Relaxed crystal structures

TlSnF3 (Cc), relaxed in r2SCAN+rVV10:
{"group": "Cc", "cell": {"a": 10.148, "b": 7.417, "c": 6.183, "beta": 125.15}, "sites": [["Sn", "4a", 0.028, 0.2503, 0.973], ["Tl", "4a", 0.2897, 0.2429, 0.7503], ["F", "4a", 0.2692, 0.1426, 0.302], ["F", "4a", 0.0596, 0.6087, 0.7878], ["F", "4a", 0.9437, -0.049, 0.5918]]}

TlSnF3 (P1), relaxed in r2SCAN+rVV10:
{"group": "P1", "cell": {"a": 6.994, "b": 5.455, "c": 6.666, "alpha": 111.91, "beta": 125.88, "gamma": 69.74}, "sites": [["Sn", "1a", 0.778, 0.278, 0.973], ["Sn", "1a", 0.2849, 0.7765, 0.4802], ["Tl", "1a", 0.0615, 0.5221, 0.7421], ["Tl", "1a", 0.5653, 0.0265, 0.2479], ["F", "1a", 0.1316, 0.4221, 0.3513], ["F", "1a", 0.4426, 0.147, 0.8081], ["F", "1a", 0.4655, 0.6474, 0.8287], ["F", "1a", 0.6999, 0.467, 0.2542], ["F", "1a", 1.043, 0.9531, 0.5959], ["F", "1a", 0.8993, 0.9346, 0.1292]]}

TlSnF3 (Pc), relaxed in r2SCAN+rVV10:
{"group": "Pc", "cell": {"a": 5.523, "b": 6.186, "c": 5.495, "beta": 92.93}, "sites": [["Sn", "2a", 0, 0.7448, 0], ["Tl", "2a", 0.509, 0.2479, 0.0055], ["F", "2a", 0.6398, 0.8313, -0.0003], ["F", "2a", 0.9749, 0.1112, 0.14], ["F", "2a", 0.8267, 0.4886, 0.7834]]}

TlSnF3 (Cmcm), relaxed in r2SCAN+rVV10:
{"group": "Cmcm", "cell": {"a": 4.371, "b": 14.328, "c": 6.193}, "sites": [["Tl", "4c", 0, 0.1655, 0.25], ["Sn", "4c", 0, 0.4321, 0.25], ["F", "4c", 0, 0.9012, 0.25], ["F", "8f", 0, 0.327, 0.0285]]}

RbTlSn2F6 (P1), relaxed in r2SCAN+rVV10:
{"group": "P1", "cell": {"a": 5.462, "b": 6.376, "c": 5.543, "alpha": 88.96, "beta": 92.5, "gamma": 86.51}, "sites": [["Sn", "1a", 0, 0.745, 0], ["Sn", "1a", 0.0042, 0.2659, 0.497], ["Tl", "1a", 0.522, 0.2675, -0.0001], ["Rb", "1a", 0.5066, 0.7877, 0.4992], ["F", "1a", 0.6391, 0.8532, -0.0051], ["F", "1a", 0.6493, 0.1919, 0.5304], ["F", "1a", 0.9741, 0.1112, 0.1557], ["F", "1a", 1.015, 0.892, 0.6518], ["F", "1a", 0.8373, 0.5105, 0.7835], ["F", "1a", 0.8183, 0.509, 0.2766]]}

Tl2PbSnF6 (P1), relaxed in r2SCAN+rVV10:
{"group": "P1", "cell": {"a": 4.999, "b": 6.431, "c": 5.862, "alpha": 92.5, "beta": 91.3, "gamma": 80.64}, "sites": [["Sn", "1a", 0, 0.745, 0], ["Pb", "1a", 0.0001, 0.2334, 0.5192], ["Tl", "1a", 0.4897, 0.245, 0.0071], ["Tl", "1a", 0.4749, 0.7206, 0.5037], ["F", "1a", 0.6134, 0.8491, 0.1093], ["F", "1a", 0.543, 0.2867, 0.4477], ["F", "1a", 0.999, 0.0959, 0.1435], ["F", "1a", 0.8336, 0.929, 0.7126], ["F", "1a", 0.8085, 0.5071, 0.8089], ["F", "1a", 0.9306, 0.5416, 0.327]]}

TlSnF3 (P21), relaxed in r2SCAN+rVV10:
{"group": "P2_1", "cell": {"a": 4.893, "b": 5.688, "c": 6.762, "beta": 101.77}, "sites": [["Sn", "2a", 0.0845, 0, 0.2735], ["Tl", "2a", 0.52, 0.5258, 0.2143], ["F", "2a", 0.6625, 0.0635, 0.1945], ["F", "2a", 0.0984, 0.2079, 0.0183], ["F", "2a", 0.1156, 0.3304, 0.4148]]}

TlSnF3 (Cm), relaxed in r2SCAN+rVV10:
{"group": "Cm", "cell": {"a": 14.311, "b": 4.369, "c": 6.114, "beta": 102.92}, "sites": [["Tl", "2a", 0, 0, 0], ["Tl", "2a", 0.2129, 0, 0.596], ["Sn", "2a", 0.4691, 0, 0.4788], ["Sn", "2a", 0.7428, 0, 0.0942], ["F", "2a", 0.0018, 0, 0.5618], ["F", "2a", 0.2149, 0, 0.1419], ["F", "2a", 0.4109, 0, 0.7572], ["F", "2a", 0.5981, 0, 0.7109], ["F", "2a", 0.6156, 0, 0.1944], ["F", "2a", 0.7995, 0, 0.4335]]}

TlSnF3 (Cm), relaxed in PBEsol:
{"group": "Cm", "cell": {"a": 14.4, "b": 4.411, "c": 6.263, "beta": 101.74}, "sites": [["Tl", "2a", 0, 0, 0], ["Tl", "2a", 0.2256, 0, 0.601], ["Sn", "2a", 0.4819, 0, 0.489], ["Sn", "2a", 0.7414, 0, 0.093], ["F", "2a", 0.0093, 0, 0.5717], ["F", "2a", 0.2166, 0, 0.1422], ["F", "2a", 0.4209, 0, 0.7632], ["F", "2a", 0.6118, 0, 0.7029], ["F", "2a", 0.6109, 0, 0.1783], ["F", "2a", 0.7966, 0, 0.4243]]}
